Relaxed surfaces of La2Al2PtRu (Pmc21)

Miller indices refer to the conventional cell with roughly a = 4.3 Å, b = 8.2 Å, c = 7.2 Å. A slab's termination, or an adsorbate's site, needn't be the most stable one. Unless it was free, the lattice is the bulk crystal's, which may come from another functional.

A (011) slab (8 Al, 8 La, 4 Pt and 4 Ru atoms), relaxed in r2SCAN with the first 11 atoms held:
24
Lattice="4.3187 0 0 0 10.9231 0 0 0 24.9634" pbc="T T F"
Pt 0 6.427 10.292
Al 2.159 4.893 10.707
La 0 2.555 11.168
Pt 0 10.461 11.544
La 2.159 8.282 11.729
La 0 5.66 13.235
Ru 2.159 3.527 13.29
La 2.159 0.719 13.57
Al 0 9.14 14.065
Ru 2.159 7.636 14.475
Al 0 2.923 14.727
La 0 1.171 7.853
La 2.159 7.141 8.03
Ru 2.159 9.501 8.116
Al 0 4.403 8.746
Ru 2.159 2.804 9.099
Al 0 9.145 9.347
Al 2.159 0.214 10.064
Al 2.159 4.967 15.514
Pt 0 0.304 15.753
Al 2.159 9.737 15.976
La 0 7.334 16.605
Pt 0 4.349 16.725
La 2.159 2.112 17.046

A (102) slab (16 Al, 16 La, 8 Pt and 8 Ru atoms), relaxed in r2SCAN with the first 24 atoms held:
48
Lattice="8.2141 0 0 0 11.2449 0 0 0 25.5817" pbc="T T F"
Pt 7.11 1.255 10.585
Pt 1.104 6.878 10.585
La 0.657 3.745 10.971
La 7.557 9.367 10.971
Al 1.551 0.599 11.373
Al 5.683 3.362 11.431
Al 6.663 6.221 11.373
Al 2.531 8.984 11.431
La 4.593 0.163 11.896
La 3.621 5.785 11.896
Ru 2.953 2.695 12.231
Ru 5.261 8.317 12.231
Pt 7.11 4.573 13.351
Pt 1.104 10.195 13.351
La 7.557 1.439 13.737
La 0.657 7.062 13.737
Al 1.551 3.916 14.138
Al 6.663 9.539 14.138
Al 2.531 1.056 14.196
Al 5.683 6.679 14.196
La 4.593 3.48 14.662
La 3.621 9.102 14.662
Ru 5.261 0.389 14.996
Ru 2.953 6.012 14.996
La 0.846 0.384 8.111
La 7.368 6.007 8.111
Pt 0.994 3.663 8.166
Pt 7.22 9.285 8.166
Al 5.65 0.095 8.678
Al 6.73 2.89 8.663
Al 2.564 5.717 8.678
Al 1.485 8.512 8.663
La 3.662 2.643 9.083
La 4.552 8.265 9.083
Ru 5.365 5.087 9.404
Ru 2.849 10.709 9.404
Pt 1.142 2.204 16.129
Pt 7.072 7.827 16.129
La 7.479 4.645 16.674
La 0.735 10.268 16.674
Al 6.789 1.508 16.811
Al 1.425 7.131 16.811
Al 2.528 4.257 16.859
Al 5.686 9.879 16.859
Ru 5.266 3.563 17.14
Ru 2.948 9.185 17.14
La 3.648 1.128 17.419
La 4.566 6.75 17.419

A (001) slab (8 Al, 8 La, 4 Pt and 4 Ru atoms), relaxed in r2SCAN with the first 9 atoms held:
24
Lattice="4.3187 0 0 0 8.2141 0 0 0 29.4443" pbc="T T F"
Pt 0 7.11 12.717
Ru 2.159 2.953 13.06
Al 0 1.551 13.743
La 0 4.593 14.424
La 2.159 7.557 15.02
Al 2.159 2.531 15.618
Pt 0 1.104 16.318
Ru 2.159 5.261 16.66
Al 0 6.663 17.343
La 2.159 7.291 7.928
Al 2.159 2.467 8.603
Pt 0 1.028 9.1
Ru 2.159 5.41 9.455
Al 0 6.7 10.155
La 0 3.675 10.758
La 2.159 0.679 11.416
Al 2.159 5.682 12.021
La 0 3.595 18.01
La 2.159 0.596 18.661
Al 2.159 5.618 19.293
Pt 0 7.043 19.856
Ru 2.159 2.984 20.344
Al 0 1.431 20.826
La 0 4.487 21.526

A (021) slab (12 Al, 12 La, 6 Pt and 6 Ru atoms), relaxed in r2SCAN with the first 12 atoms held:
36
Lattice="4.3187 0 0 0 16.5784 0 0 0 25.7548" pbc="T T F"
Al 0 8.743 11.387
La 0 5.182 11.739
Pt 0 15.422 12.14
Ru 2.159 7.456 12.266
Pt 0 11.201 12.275
Ru 2.159 3.185 12.488
La 2.159 13.423 13.027
Al 2.159 9.887 13.168
La 2.159 0.623 13.67
Al 0 3.083 14.044
Al 2.159 5.198 14.122
La 0 7.828 14.367
Al 0 2.219 7.961
La 0 15.511 8.174
Ru 2.159 1.09 8.789
Pt 0 4.602 8.896
Pt 0 9.028 8.965
La 2.159 7.09 9.194
Ru 2.159 13.468 9.226
Al 2.159 3.516 9.572
La 2.159 11.068 9.754
Al 0 13.39 10.546
Al 2.159 15.577 10.559
La 0 1.552 10.914
Al 0 15.02 15.045
La 0 11.553 15.235
Pt 0 5.127 15.673
Pt 0 0.953 15.856
Ru 2.159 9.279 16.097
Ru 2.159 13.715 16.201
La 2.159 3.075 16.543
Al 2.159 16.226 16.604
La 2.159 7.014 17.312
Al 0 9.52 17.498
Al 2.159 11.409 17.504
La 0 14.068 18.006
